Relaxed structures from a DFT study of these cases:
- the reaction Ru(dmbd)(CO)3 → Ru(dmbd)(CO)2* + CO (Ru(dmbd)(CO)3 = tricarbonyl(2,3-dimethylbutadiene)ruthenium) on amorphous TiO2 with 4.1 OH per nm²
- the reaction O-H* + Ru(dmbd)(CO)3 → O-Ru(CO)3(dmbd·H)* (Ru(dmbd)(CO)3 = tricarbonyl(2,3-dimethylbutadiene)ruthenium) on amorphous TiO2 with 4.1 OH per nm²
- tricarbonyl(2,3-dimethylbutadiene)ruthenium adsorbed on amorphous TiO2 with 4.1 OH per nm²

They can include metastable forms and reference structures, such as a clean host or a free molecule. Learned potentials proposed many of the starting structures, and made any amorphous part.

A slab (C9H16O78RuTi36), relaxed in r2SCAN+rVV10 with the first 47 atoms held:
140
Lattice="13 0 0 -6.5 11.2583 0 0 0 32.5" pbc="T T F"
O 7.145 3.862 6
O -3.152 5.491 6.403
O 4.19 3.112 6.476
O 3.922 0.177 6.751
Ti 8.773 4.061 6.781
O -2.293 8.465 6.923
O 9.6 2.466 7.042
Ti 5.65 3.967 7.07
Ti -2.344 6.75 7.476
Ti 3.905 1.723 7.724
O 5.365 5.664 7.66
Ti -2.189 10.043 7.885
O -0.652 6.258 7.987
Ti 9.406 1.253 8.396
O 8.118 4.448 8.43
O 4.618 8.38 8.356
O 4.009 11.092 8.418
O 5.609 2.754 8.466
O 7.615 0.843 8.588
O 2.293 1.978 8.579
O -0.467 9.516 8.633
O -3.709 9.711 8.83
Ti 5.281 6.845 9.042
O 4.681 0.531 9.054
O -3.212 6.684 9.059
O 7.301 7.459 9.077
O 1.489 4.777 9.332
O 6.505 10.214 9.358
Ti 4.756 9.804 9.48
Ti 6.247 1.338 9.596
Ti 8.244 5.801 9.605
Ti 0.102 5.889 9.558
Ti -5.104 9.102 9.731
O 9.808 2.031 9.946
O 3.756 6.204 9.909
Ti 1.299 1.832 10.098
Ti 0.307 9.35 10.187
O 2.165 9.78 10.227
O -0.526 1.768 10.281
O 6.402 5.481 10.282
O 0.693 7.411 10.531
Ti 2.87 4.807 10.566
O -1.097 5.112 10.661
O 4.293 3.589 10.766
O 5.373 8.192 10.752
O -0.17 11.157 10.923
O 1.778 0.325 10.963
O 6.781 2.572 11.07
Ti 10.989 1.425 11.199
O 8.902 5.041 11.155
O 1.81 3.079 11.34
O -1.382 8.983 11.283
O 4.389 10.722 11.277
Ti 5.807 4.261 11.447
O -4.39 8.751 11.429
Ti -2.454 4.951 11.837
Ti 2.664 10.128 11.958
O 10.693 3.056 12.148
O 1.96 5.514 12.102
O 8.766 0.717 12.16
Ti 1.507 7.296 12.299
Ti -2.84 8.575 12.331
O 4.686 5.584 12.374
Ti 5.078 7.499 12.364
O 3.122 8.127 12.364
O 0.931 9.353 12.429
O -2.443 6.765 12.53
Ti -0.753 10.421 12.625
Ti 2.147 0.092 12.725
Ti 7.454 1.847 12.678
O -2.704 10.613 12.727
O 6.807 6.983 12.975
O 11.914 1.193 13.077
Ti 1.867 3.408 13.21
O 6.343 3.89 13.316
O 6.253 0.748 13.464
O 5.453 8.964 13.479
O 2.145 1.652 13.592
O -5.603 10.346 13.593
O -2.222 4.748 13.791
O 0.474 6.881 13.846
Ti -1.457 2.998 13.881
O 0.255 3.691 13.932
Ti 5.415 10.807 13.913
H 0.227 5.947 13.954
Ti 7.318 8.359 14.001
O -1.165 9.178 13.983
O 3.494 10.499 14.022
O 8.378 2.588 14.135
O -3.776 8.183 14.057
O 3.248 4.029 14.226
Ti 4.785 4.945 14.205
Ti -2.936 6.431 14.43
O 4.412 6.678 14.687
H 7.106 0.347 14.967
O 8.52 5.602 15.017
Ti 7.496 4.136 15.063
Ti -0.364 8.265 15.305
O 1.41 8.839 15.34
O 10.775 2.415 15.378
H 2.181 0.103 15.509
O -1.649 6.865 15.547
O 7.857 0.322 15.589
Ti 2.702 10.028 15.63
O 5.805 11.171 15.629
H 3.692 1.897 15.727
O 5.871 4.605 15.693
O 6.776 8.081 15.688
Ti 9.065 1.851 15.805
H 5.208 1.039 15.994
H 6.634 10.985 16.106
Ti 5.053 7.584 16.153
O 3.969 8.986 16.423
H -4.046 9.782 16.373
C -4.004 10.866 16.42
C 4.306 1.417 16.489
O 8.174 3.181 16.546
O 9.822 0.328 16.826
H 10.791 0.292 16.889
O -0.776 9.094 16.866
C 3.581 0.262 17.108
O 0.668 2.87 17.062
H 4.62 2.168 17.213
H -1.607 8.962 17.336
H 5.405 5.645 17.477
C 1.06 1.93 17.585
O 5.037 6.532 17.608
H -3.677 9.093 18.193
Ru 1.763 0.33 18.37
C -2.594 11.001 18.392
C 6.676 10.546 18.606
O 5.768 9.866 18.764
C -3.398 9.904 18.858
H -0.552 11.129 18.927
H 5.09 1.398 19.136
C 4.999 0.318 19.238
H -3.255 9.6 19.888
C 1.819 1.09 20.126
H 4.844 0.077 20.289
O 1.883 1.53 21.18

A slab (C9H16O78RuTi36), relaxed in r2SCAN+rVV10 with the first 47 atoms held:
140
Lattice="13 0 0 -6.5 11.2583 0 0 0 32.5" pbc="T T F"
O 7.145 3.862 6
O -3.152 5.491 6.403
O 4.19 3.112 6.476
O 3.922 0.177 6.751
Ti 8.773 4.061 6.781
O -2.293 8.465 6.923
O 9.6 2.466 7.042
Ti 5.65 3.967 7.07
Ti -2.344 6.75 7.476
Ti 3.905 1.723 7.724
O 5.365 5.664 7.66
Ti -2.189 10.043 7.885
O -0.652 6.258 7.987
Ti 9.406 1.253 8.396
O 8.118 4.448 8.43
O 4.618 8.38 8.356
O 4.009 11.092 8.418
O 5.609 2.754 8.466
O 7.615 0.843 8.588
O 2.293 1.978 8.579
O -0.467 9.516 8.633
O -3.709 9.711 8.83
Ti 5.281 6.845 9.042
O 4.681 0.531 9.054
O -3.212 6.684 9.059
O 7.301 7.459 9.077
O 1.489 4.777 9.332
O 6.505 10.214 9.358
Ti 4.756 9.804 9.48
Ti 6.247 1.338 9.596
Ti 8.244 5.801 9.605
Ti 0.102 5.889 9.558
Ti -5.104 9.102 9.731
O 9.808 2.031 9.946
O 3.756 6.204 9.909
Ti 1.299 1.832 10.098
Ti 0.307 9.35 10.187
O 2.165 9.78 10.227
O -0.526 1.768 10.281
O 6.402 5.481 10.282
O 0.693 7.411 10.531
Ti 2.87 4.807 10.566
O -1.097 5.112 10.661
O 4.293 3.589 10.766
O 5.373 8.192 10.752
O -0.17 11.157 10.923
O 1.778 0.325 10.963
O 6.786 2.575 11.065
Ti 10.989 1.427 11.198
O 8.905 5.047 11.158
O 1.806 3.086 11.337
O -1.379 8.98 11.289
O 4.394 10.723 11.284
Ti 5.809 4.256 11.444
O -4.39 8.73 11.423
Ti -2.452 4.953 11.841
Ti 2.657 10.136 11.963
O 10.701 3.06 12.147
O 1.956 5.514 12.106
O 8.769 0.728 12.151
Ti 1.504 7.297 12.3
Ti -2.844 8.573 12.327
O 4.684 5.579 12.371
Ti 5.069 7.491 12.355
O 3.121 8.119 12.354
O 0.932 9.355 12.43
O -2.429 6.765 12.542
Ti -0.755 10.425 12.625
Ti 2.146 0.092 12.731
Ti 7.459 1.859 12.678
O -2.705 10.601 12.726
O 6.799 6.978 12.989
O 11.907 1.191 13.086
Ti 1.864 3.414 13.21
O 6.347 3.885 13.313
O 6.252 0.762 13.449
O 5.442 8.958 13.464
O 2.141 1.662 13.567
O -5.608 10.331 13.568
O -2.232 4.743 13.798
Ti -1.462 2.998 13.887
O 0.251 3.683 13.949
O 0.477 6.903 13.859
Ti 5.39 10.786 13.875
H 0.215 5.974 13.966
Ti 7.32 8.359 14
O -1.145 9.205 14.006
O 3.462 10.47 13.99
O 8.392 2.6 14.132
O -3.774 8.185 14.059
O 3.257 4.021 14.225
Ti 4.787 4.945 14.198
Ti -2.926 6.435 14.438
O 4.388 6.674 14.685
H 7.098 0.362 14.961
O 8.526 5.614 15.023
Ti 7.504 4.148 15.061
Ti -0.374 8.277 15.327
O 10.787 2.397 15.39
O 1.42 8.834 15.365
O -1.623 6.847 15.547
O 7.867 0.325 15.559
H 5.103 1.72 15.556
Ti 2.701 10.025 15.624
O 5.746 11.077 15.617
H 1.754 0.147 15.724
O 5.884 4.638 15.685
O 6.74 8.127 15.689
Ti 9.063 1.853 15.806
H -3.213 10.467 16.049
H 6.124 10.354 16.144
Ti 5.035 7.562 16.159
C 2.669 0.068 16.296
H 0.646 1.617 16.411
O 3.981 8.983 16.425
O 8.173 3.188 16.543
H 5.298 0.347 16.647
C 4.86 1.342 16.557
C 3.37 1.268 16.676
O 9.788 0.327 16.846
O -0.842 9.124 16.845
H 3.177 4.348 16.887
H 10.748 0.306 16.97
C 1.155 2.091 17.241
C 2.569 2.332 17.184
H 5.327 2.002 17.286
H 5.401 5.644 17.522
O 5.013 6.525 17.626
H -1.334 8.909 17.642
C 3.141 3.617 17.7
H 0.559 2.832 17.764
H 4.149 3.507 18.098
Ru 2.179 0.503 18.395
H 2.506 4.036 18.481
O 6.234 9.944 18.467
C -5.835 10.619 18.499
C -3.017 10.546 19.057
O -2.246 9.767 19.405
C 2.01 1.436 20.064
O 1.896 2.019 21.042

A slab (C9H16O78RuTi36), relaxed in r2SCAN+rVV10 with the first 47 atoms held:
140
Lattice="13 0 0 -6.5 11.2583 0 0 0 32.5" pbc="T T F"
O 7.145 3.862 6
O -3.152 5.491 6.403
O 4.19 3.112 6.476
O 3.922 0.177 6.751
Ti 8.773 4.061 6.781
O -2.293 8.465 6.923
O 9.6 2.466 7.042
Ti 5.65 3.967 7.07
Ti -2.344 6.75 7.476
Ti 3.905 1.723 7.724
O 5.365 5.664 7.66
Ti -2.189 10.043 7.885
O -0.652 6.258 7.987
Ti 9.406 1.253 8.396
O 8.118 4.448 8.43
O 4.618 8.38 8.356
O 4.009 11.092 8.418
O 5.609 2.754 8.466
O 7.615 0.843 8.588
O 2.293 1.978 8.579
O -0.467 9.516 8.633
O -3.709 9.711 8.83
Ti 5.281 6.845 9.042
O 4.681 0.531 9.054
O -3.212 6.684 9.059
O 7.301 7.459 9.077
O 1.489 4.777 9.332
O 6.505 10.214 9.358
Ti 4.756 9.804 9.48
Ti 6.247 1.338 9.596
Ti 8.244 5.801 9.605
Ti 0.102 5.889 9.558
Ti -5.104 9.102 9.731
O 9.808 2.031 9.946
O 3.756 6.204 9.909
Ti 1.299 1.832 10.098
Ti 0.307 9.35 10.187
O 2.165 9.78 10.227
O -0.526 1.768 10.281
O 6.402 5.481 10.282
O 0.693 7.411 10.531
Ti 2.87 4.807 10.566
O -1.097 5.112 10.661
O 4.293 3.589 10.766
O 5.373 8.192 10.752
O -0.17 11.157 10.923
O 1.778 0.325 10.963
O 6.78 2.571 11.082
Ti 10.986 1.423 11.2
O 8.904 5.038 11.153
O -1.398 8.986 11.245
O 4.39 10.721 11.274
O 1.81 3.075 11.351
Ti 5.805 4.263 11.45
O -4.393 8.768 11.436
Ti -2.45 4.949 11.837
Ti 2.668 10.118 11.955
O 1.954 5.521 12.098
O 8.797 0.726 12.151
O 10.698 3.056 12.154
O 4.667 5.597 12.349
Ti 1.503 7.293 12.302
O 3.118 8.14 12.349
Ti -2.827 8.578 12.327
Ti 5.064 7.511 12.364
O 0.928 9.359 12.429
O -2.45 6.765 12.522
Ti -0.755 10.425 12.602
Ti 2.14 0.079 12.734
Ti 7.482 1.834 12.672
O -2.701 10.622 12.73
O 6.782 6.984 13
O 11.9 1.182 13.09
Ti 1.883 3.378 13.224
O 6.313 3.93 13.334
O 6.295 0.711 13.44
O 5.451 8.99 13.459
O 2.18 1.632 13.609
O -5.599 10.347 13.636
O -2.18 4.762 13.788
Ti -1.454 3.002 13.887
O 0.51 6.923 13.873
O -1.207 9.095 13.887
Ti 5.399 10.804 13.927
O 0.272 3.646 13.958
H 0.298 5.989 14.03
Ti 7.31 8.357 14.021
O 3.46 10.485 14.035
O 8.362 2.617 14.129
O -3.79 8.17 14.064
O 3.251 4.04 14.233
Ti 4.763 4.996 14.179
Ti -2.916 6.439 14.428
O 4.313 6.735 14.615
O 8.553 5.589 14.994
H 7.05 0.396 15.051
Ti 7.454 4.185 15.056
Ti -0.443 8.337 15.315
O 10.763 2.43 15.383
O 1.318 8.906 15.489
O 7.844 0.364 15.613
O 5.342 2.042 15.557
O -1.641 6.883 15.568
O 5.888 4.842 15.675
O 6.703 8.073 15.691
Ti 2.677 10.06 15.655
O 5.776 11.15 15.663
Ti 9.036 1.895 15.798
Ti 4.978 7.554 16.123
H 6.457 10.619 16.103
C 4.524 1.896 16.349
O 3.955 8.998 16.423
O 8.127 3.217 16.542
O -4.484 10.477 16.603
O -1.085 9.342 16.705
H 10.791 0.338 16.835
O 9.818 0.362 16.818
H -2.037 9.324 16.86
C 2.476 0.187 17.032
O 1.331 3.93 17.076
C 2.066 3.094 17.336
H 5.248 5.666 17.522
O 4.878 6.555 17.623
Ru 3.319 1.701 17.794
H 6.887 1.695 18.347
H 6.307 0.025 18.427
H 5.433 3.508 18.632
C 6.333 0.979 18.954
C 4.652 2.905 19.084
H -1.71 10.021 19.175
C 4.964 1.513 19.261
C 3.886 0.671 19.669
H -3.4 9.936 19.709
C 2.61 1.308 19.848
H 4.045 3.433 19.809
C -2.449 10.451 19.85
H 6.889 0.84 19.886
H 1.763 0.651 20.011
H 2.542 2.254 20.37
H -2.121 10.248 20.874

A slab (C9H16O78RuTi36), relaxed in r2SCAN+rVV10 with the first 47 atoms held:
140
Lattice="13 0 0 -6.5 11.2583 0 0 0 32.5" pbc="T T F"
O 7.145 3.862 6
O -3.152 5.491 6.403
O 4.19 3.112 6.476
O 3.922 0.177 6.751
Ti 8.773 4.061 6.781
O -2.293 8.465 6.923
O 9.6 2.466 7.042
Ti 5.65 3.967 7.07
Ti -2.344 6.75 7.476
Ti 3.905 1.723 7.724
O 5.365 5.664 7.66
Ti -2.189 10.043 7.885
O -0.652 6.258 7.987
Ti 9.406 1.253 8.396
O 8.118 4.448 8.43
O 4.618 8.38 8.356
O 4.009 11.092 8.418
O 5.609 2.754 8.466
O 7.615 0.843 8.588
O 2.293 1.978 8.579
O -0.467 9.516 8.633
O -3.709 9.711 8.83
Ti 5.281 6.845 9.042
O 4.681 0.531 9.054
O -3.212 6.684 9.059
O 7.301 7.459 9.077
O 1.489 4.777 9.332
O 6.505 10.214 9.358
Ti 4.756 9.804 9.48
Ti 6.247 1.338 9.596
Ti 8.244 5.801 9.605
Ti 0.102 5.889 9.558
Ti -5.104 9.102 9.731
O 9.808 2.031 9.946
O 3.756 6.204 9.909
Ti 1.299 1.832 10.098
Ti 0.307 9.35 10.187
O 2.165 9.78 10.227
O -0.526 1.768 10.281
O 6.402 5.481 10.282
O 0.693 7.411 10.531
Ti 2.87 4.807 10.566
O -1.097 5.112 10.661
O 4.293 3.589 10.766
O 5.373 8.192 10.752
O -0.17 11.157 10.923
O 1.778 0.325 10.963
O 6.783 2.57 11.066
Ti 10.988 1.425 11.198
O 8.905 5.042 11.156
O -1.384 8.983 11.273
O 4.389 10.724 11.278
O 1.807 3.076 11.35
Ti 5.811 4.255 11.442
O -4.383 8.746 11.427
Ti -2.452 4.95 11.84
Ti 2.657 10.139 11.961
O 10.706 3.055 12.147
O 1.955 5.523 12.096
O 8.766 0.73 12.156
Ti 1.509 7.296 12.299
Ti -2.83 8.573 12.331
O 4.688 5.587 12.36
Ti 5.064 7.5 12.357
O 3.122 8.129 12.355
O 0.93 9.364 12.435
O -2.431 6.761 12.538
Ti -0.753 10.432 12.618
Ti 2.144 0.081 12.729
Ti 7.453 1.857 12.684
O -2.702 10.612 12.726
O 6.794 6.977 12.996
O 11.907 1.181 13.089
Ti 1.866 3.376 13.222
O 6.351 3.886 13.306
O 6.254 0.752 13.463
O 5.448 8.969 13.463
O 2.14 1.63 13.61
O -5.599 10.327 13.593
O -2.231 4.738 13.796
Ti -1.461 2.996 13.888
O 0.504 6.92 13.87
Ti 5.396 10.791 13.901
O 0.255 3.666 13.963
H 0.254 5.99 13.996
Ti 7.319 8.35 14.008
O -1.176 9.155 13.953
O 3.465 10.478 14.005
O 8.387 2.596 14.136
O -3.781 8.176 14.061
O 3.264 4.019 14.194
Ti 4.788 4.958 14.185
Ti -2.925 6.432 14.437
O 4.373 6.68 14.672
H 7.083 0.359 14.998
O 8.526 5.611 15.022
Ti 7.498 4.152 15.065
Ti -0.403 8.295 15.317
O 10.788 2.393 15.39
O 1.398 8.84 15.426
O -1.616 6.84 15.537
O 7.853 0.324 15.595
Ti 2.699 10.025 15.633
O 5.773 11.093 15.646
O 5.878 4.657 15.671
O 6.729 8.123 15.7
Ti 9.058 1.855 15.805
H -4.526 10.762 15.783
H 4.461 2.322 15.857
H 4.976 0.593 16.133
H 6.234 10.384 16.12
Ti 5.027 7.548 16.16
C 4.322 1.409 16.422
O 3.992 8.988 16.421
O 8.175 3.19 16.542
H 3.356 3.759 16.69
H -3.111 10.181 16.658
C -3.961 10.862 16.716
O 9.812 0.326 16.832
C 3.002 1.023 16.846
O -0.932 9.222 16.761
H 10.781 0.308 16.884
H 0.094 1.909 17.141
C 2.198 2.051 17.42
C 2.795 3.352 17.52
H -4.606 10.543 17.536
H -0.604 9.502 17.621
O 4.983 6.598 17.674
H 5.46 5.772 17.83
C 0.819 1.804 17.956
H 2.254 4.093 18.099
H 0.699 0.809 18.383
Ru 4.106 1.912 18.556
H 0.568 2.541 18.719
C 5.492 3.211 18.722
O 6.252 4.068 18.797
C 5.038 0.343 19.085
O -0.869 10.649 19.344
C 3.272 2.151 20.265
O 2.737 2.298 21.267

A slab (C9H16O78RuTi36), relaxed in r2SCAN+rVV10 with the first 47 atoms held:
140
Lattice="13 0 0 -6.5 11.2583 0 0 0 32.5" pbc="T T F"
O 7.145 3.862 6
O -3.152 5.491 6.403
O 4.19 3.112 6.476
O 3.922 0.177 6.751
Ti 8.773 4.061 6.781
O -2.293 8.465 6.923
O 9.6 2.466 7.042
Ti 5.65 3.967 7.07
Ti -2.344 6.75 7.476
Ti 3.905 1.723 7.724
O 5.365 5.664 7.66
Ti -2.189 10.043 7.885
O -0.652 6.258 7.987
Ti 9.406 1.253 8.396
O 8.118 4.448 8.43
O 4.618 8.38 8.356
O 4.009 11.092 8.418
O 5.609 2.754 8.466
O 7.615 0.843 8.588
O 2.293 1.978 8.579
O -0.467 9.516 8.633
O -3.709 9.711 8.83
Ti 5.281 6.845 9.042
O 4.681 0.531 9.054
O -3.212 6.684 9.059
O 7.301 7.459 9.077
O 1.489 4.777 9.332
O 6.505 10.214 9.358
Ti 4.756 9.804 9.48
Ti 6.247 1.338 9.596
Ti 8.244 5.801 9.605
Ti 0.102 5.889 9.558
Ti -5.104 9.102 9.731
O 9.808 2.031 9.946
O 3.756 6.204 9.909
Ti 1.299 1.832 10.098
Ti 0.307 9.35 10.187
O 2.165 9.78 10.227
O -0.526 1.768 10.281
O 6.402 5.481 10.282
O 0.693 7.411 10.531
Ti 2.87 4.807 10.566
O -1.097 5.112 10.661
O 4.293 3.589 10.766
O 5.373 8.192 10.752
O -0.17 11.157 10.923
O 1.778 0.325 10.963
O 6.784 2.572 11.076
Ti 10.986 1.428 11.2
O 8.903 5.043 11.156
O -1.388 8.983 11.266
O 4.394 10.724 11.282
O 1.808 3.075 11.354
Ti 5.809 4.256 11.444
O -4.391 8.753 11.432
Ti -2.45 4.953 11.838
Ti 2.659 10.131 11.958
O 1.953 5.522 12.097
O 8.787 0.733 12.15
O 10.701 3.06 12.151
O 4.673 5.592 12.346
Ti 1.504 7.294 12.301
O 3.119 8.133 12.344
Ti -2.832 8.581 12.329
Ti 5.058 7.502 12.356
O 0.93 9.357 12.431
O -2.44 6.769 12.528
Ti -0.75 10.427 12.619
Ti 2.145 0.086 12.732
Ti 7.473 1.849 12.68
O -2.701 10.616 12.727
O 6.783 6.976 13.007
O 11.913 1.191 13.09
Ti 1.877 3.378 13.227
O 6.324 3.914 13.326
O 6.28 0.735 13.441
O 5.453 8.985 13.438
O 2.16 1.634 13.618
O -5.591 10.339 13.613
O -2.196 4.758 13.79
Ti -1.455 3.005 13.889
O 0.502 6.91 13.874
O -1.182 9.143 13.945
Ti 5.39 10.794 13.884
O 0.269 3.656 13.979
H 0.297 5.973 14.026
Ti 7.315 8.359 14.007
O 3.458 10.477 14.005
O 8.377 2.623 14.13
O -3.785 8.179 14.065
O 3.267 4.026 14.207
Ti 4.774 4.99 14.172
Ti -2.913 6.441 14.428
O 4.327 6.726 14.618
O 8.551 5.609 15.005
H 7.044 0.402 15.067
Ti 7.472 4.189 15.057
Ti -0.399 8.296 15.317
O 10.777 2.421 15.388
O 1.361 8.902 15.423
O 7.857 0.362 15.599
O -1.631 6.86 15.562
Ti 2.694 10.058 15.639
O 5.741 11.068 15.638
O 5.259 1.959 15.731
O 5.898 4.834 15.664
O 6.702 8.139 15.692
Ti 9.038 1.894 15.804
H 1.751 0.321 16.123
Ti 4.993 7.543 16.129
H 6.172 10.33 16.098
O 3.968 8.985 16.417
O 8.14 3.226 16.539
H -3.187 10.814 16.451
C 4.591 2.292 16.607
H 10.797 0.348 16.824
O 9.824 0.362 16.815
H 0.36 1.756 16.77
O -0.959 9.163 16.821
O 2.1 5.111 16.894
C -4.149 11.091 16.89
H -4.65 10.158 17.176
C 2.666 4.218 17.34
H -1.755 8.876 17.28
H 5.349 5.699 17.62
O 4.964 6.585 17.652
C 0.306 1.914 17.845
H -0.037 2.932 18.032
C 2.556 0.69 18.105
Ru 3.511 2.679 18.112
H -0.46 1.239 18.243
H 4.574 0.01 18.427
C 1.603 1.658 18.551
C 3.785 0.622 18.853
C 4.836 3.527 19.21
C 1.982 2.446 19.69
H 3.766 0.634 19.936
H 1.332 3.278 19.936
O 5.626 4 19.888
H 2.45 1.98 20.547

A slab (C9H16O78RuTi36), relaxed in r2SCAN+rVV10 with the first 47 atoms held:
140
Lattice="13 0 0 -6.5 11.2583 0 0 0 32.5" pbc="T T F"
O 7.145 3.862 6
O -3.152 5.491 6.403
O 4.19 3.112 6.476
O 3.922 0.177 6.751
Ti 8.773 4.061 6.781
O -2.293 8.465 6.923
O 9.6 2.466 7.042
Ti 5.65 3.967 7.07
Ti -2.344 6.75 7.476
Ti 3.905 1.723 7.724
O 5.365 5.664 7.66
Ti -2.189 10.043 7.885
O -0.652 6.258 7.987
Ti 9.406 1.253 8.396
O 8.118 4.448 8.43
O 4.618 8.38 8.356
O 4.009 11.092 8.418
O 5.609 2.754 8.466
O 7.615 0.843 8.588
O 2.293 1.978 8.579
O -0.467 9.516 8.633
O -3.709 9.711 8.83
Ti 5.281 6.845 9.042
O 4.681 0.531 9.054
O -3.212 6.684 9.059
O 7.301 7.459 9.077
O 1.489 4.777 9.332
O 6.505 10.214 9.358
Ti 4.756 9.804 9.48
Ti 6.247 1.338 9.596
Ti 8.244 5.801 9.605
Ti 0.102 5.889 9.558
Ti -5.104 9.102 9.731
O 9.808 2.031 9.946
O 3.756 6.204 9.909
Ti 1.299 1.832 10.098
Ti 0.307 9.35 10.187
O 2.165 9.78 10.227
O -0.526 1.768 10.281
O 6.402 5.481 10.282
O 0.693 7.411 10.531
Ti 2.87 4.807 10.566
O -1.097 5.112 10.661
O 4.293 3.589 10.766
O 5.373 8.192 10.752
O -0.17 11.157 10.923
O 1.778 0.325 10.963
O 6.778 2.569 11.08
Ti 10.989 1.426 11.195
O 8.898 5.035 11.154
O 1.805 3.081 11.345
O -1.388 8.983 11.271
O 4.389 10.727 11.274
Ti 5.807 4.258 11.445
O -4.393 8.76 11.43
Ti -2.457 4.956 11.835
Ti 2.666 10.127 11.953
O 10.704 3.059 12.143
O 1.964 5.521 12.096
O 8.771 0.721 12.158
Ti 1.507 7.297 12.29
Ti -2.836 8.581 12.327
O 4.685 5.593 12.362
Ti 5.065 7.508 12.361
O 3.126 8.14 12.361
O 0.932 9.347 12.414
O -2.458 6.766 12.521
Ti -0.742 10.397 12.644
Ti 2.155 0.088 12.732
Ti 7.451 1.831 12.683
O -2.697 10.606 12.742
O 6.789 6.993 13.004
O 11.931 1.195 13.083
Ti 1.871 3.392 13.216
O 6.326 3.902 13.323
O 5.453 9 13.449
O 6.262 0.728 13.475
O 2.161 1.647 13.596
O -5.582 10.348 13.622
O -2.229 4.751 13.792
O 0.458 6.879 13.812
Ti -1.451 3.013 13.871
Ti 5.42 10.816 13.91
O 0.262 3.691 13.96
H 0.276 5.936 13.961
Ti 7.311 8.372 14.015
O -1.158 9.113 13.958
O 3.492 10.526 14.019
O 8.37 2.605 14.133
O -3.795 8.192 14.056
O 3.242 4.049 14.216
Ti 4.776 4.961 14.19
Ti -2.953 6.443 14.419
O 4.372 6.705 14.651
O 8.496 5.627 15.009
H 7.065 0.376 15.057
Ti 7.479 4.164 15.057
Ti -0.342 8.236 15.326
O 1.379 8.964 15.254
O 10.796 2.412 15.37
O 7.852 0.37 15.63
O -1.706 6.88 15.559
Ti 2.696 10.083 15.621
O 5.865 4.667 15.687
O 6.702 8.163 15.706
O 5.784 11.1 15.668
Ti 9.06 1.889 15.8
Ti 4.989 7.579 16.138
H 6.259 10.383 16.115
O 3.922 8.982 16.447
O 8.192 3.231 16.543
O 0.883 6.648 16.615
O 9.841 0.377 16.823
H 10.814 0.351 16.829
O -0.832 9.146 16.819
O 3.31 2.773 17.045
H -1.668 3.872 17.244
H -1.704 9.042 17.21
H -0.606 2.064 17.367
C 1.167 5.851 17.404
H 5.337 5.638 17.46
C 2.634 3.473 17.648
O 4.957 6.52 17.594
H -1.887 5.482 17.935
C -1.786 4.423 18.176
H 0.598 1.134 18.265
C -0.273 1.783 18.365
H 10.273 4.1 18.635
Ru 1.493 4.566 18.738
H 11.932 1.195 18.837
C -0.658 4.201 19.136
C 0.051 2.965 19.228
C 2.839 5.462 19.785
H -0.615 6.243 19.804
C -0.188 5.262 19.983
H 1.769 2.044 20.135
C 1.139 2.925 20.167
O 3.58 5.99 20.475
H 0.054 5.068 21.02
H 1.019 3.345 21.159
